Relaxed surfaces of GeSeS4Ca4 (P21/m)

Miller indices refer to the conventional cell with roughly a = 4.0 Å, b = 4.0 Å, c = 28.6 Å, beta = 90.0°. A slab's termination, or an adsorbate's site, needn't be the most stable one. Unless it was free, the lattice is the bulk crystal's, which may come from another functional.

A (001) slab (8 Ca, 2 Ge, 8 S and 2 Se atoms), relaxed in r2SCAN+rVV10:
20
Lattice="3.9937 0 0 0 4.0212 0 0 0 40.6726" pbc="T T F"
Se 2.995 2.601 7.558
Ge 0.998 0.976 7.789
S 0.998 0.843 10.385
Ca 2.995 2.842 10.382
Ca 0.998 0.862 13.245
S 2.995 2.872 13.243
S 0.998 0.861 16.079
Ca 2.995 2.872 16.079
Ca 0.998 0.862 18.917
S 2.995 2.872 18.918
S 0.998 0.862 21.755
Ca 2.995 2.873 21.755
Ca 0.998 0.862 24.593
S 2.995 2.873 24.593
S 0.998 0.862 27.429
Ca 2.995 2.872 27.428
Ca 0.998 0.892 30.29
S 2.995 2.891 30.287
Ge 2.995 2.758 32.883
Se 0.998 1.134 33.114

A (110) slab (32 Ca, 8 Ge, 32 S and 8 Se atoms), relaxed in r2SCAN+rVV10 with the first 40 atoms held:
80
Lattice="5.6674 0 0 0.2035 28.4154 0 0 0 23.7806" pbc="T T F"
Ge 2.905 26.954 10.344
Se 2.783 1.391 10.404
S 2.945 18.472 10.443
Ca 5.779 18.471 10.443
Ca 2.943 21.308 10.421
S 5.777 21.303 10.422
Ca 5.785 24.134 10.409
S 2.947 24.158 10.405
S 0.11 4.278 10.542
Ca 2.939 4.301 10.538
Ca 0.113 7.127 10.526
S 2.947 7.132 10.525
S 0.112 9.964 10.504
Ca 2.945 9.965 10.504
Ca 0.112 12.8 10.484
S 2.946 12.8 10.484
Ca 2.944 15.636 10.463
S 5.778 15.635 10.463
Se 0.274 27.045 10.543
Ge 0.151 1.481 10.604
Se 5.636 1.411 13.237
Ca 2.97 24.154 13.242
S 5.8 24.178 13.238
Ge 5.759 26.975 13.177
Ca 0.131 9.985 13.338
S 2.965 9.984 13.338
S 0.132 12.821 13.318
Ca 2.965 12.82 13.318
Ca 0.13 15.656 13.296
S 2.964 15.655 13.296
Ca 2.964 18.491 13.277
S 5.798 18.492 13.277
S 2.963 21.323 13.255
Ca 5.796 21.328 13.255
Ge 3.004 1.501 13.437
Ca 0.125 4.322 13.372
S 2.963 4.298 13.376
Ca 2.966 7.148 13.359
S 0.132 7.153 13.359
Se 3.127 27.065 13.377
S 2.948 9.956 7.643
S 0.113 12.784 7.624
S 2.946 15.612 7.603
S 5.779 18.443 7.586
S 2.944 21.259 7.567
S 5.781 24.113 7.619
S 2.947 4.3 7.732
S 0.117 7.131 7.664
Ca 0.114 9.965 7.731
Ca 2.947 12.791 7.71
Ca 0.112 15.62 7.688
Ca 2.945 18.444 7.668
Ca 5.777 21.284 7.653
Ca 2.955 24.066 7.656
Se 5.518 1.443 7.826
Ge 3.026 1.688 7.839
Ca 0.102 4.328 7.788
Ca 2.951 7.151 7.759
Se 3.12 26.976 7.791
Ge 5.615 26.988 7.893
Ge 0.295 1.468 15.888
Ge 2.883 26.768 15.942
Se 2.79 1.48 15.99
Ca 5.795 18.491 16.05
Ca 2.958 21.304 16.021
Ca 5.808 24.127 15.993
S 2.962 24.156 16.049
Se 0.392 27.013 15.954
Ca 2.955 4.39 16.124
Ca 0.132 7.172 16.127
Ca 2.964 10.012 16.113
Ca 0.13 12.836 16.092
Ca 2.963 15.665 16.07
S 2.961 18.5 16.137
S 5.792 21.324 16.116
S 0.129 4.343 16.161
S 2.966 7.197 16.214
S 0.131 10.012 16.194
S 2.964 12.844 16.177
S 0.129 15.671 16.157
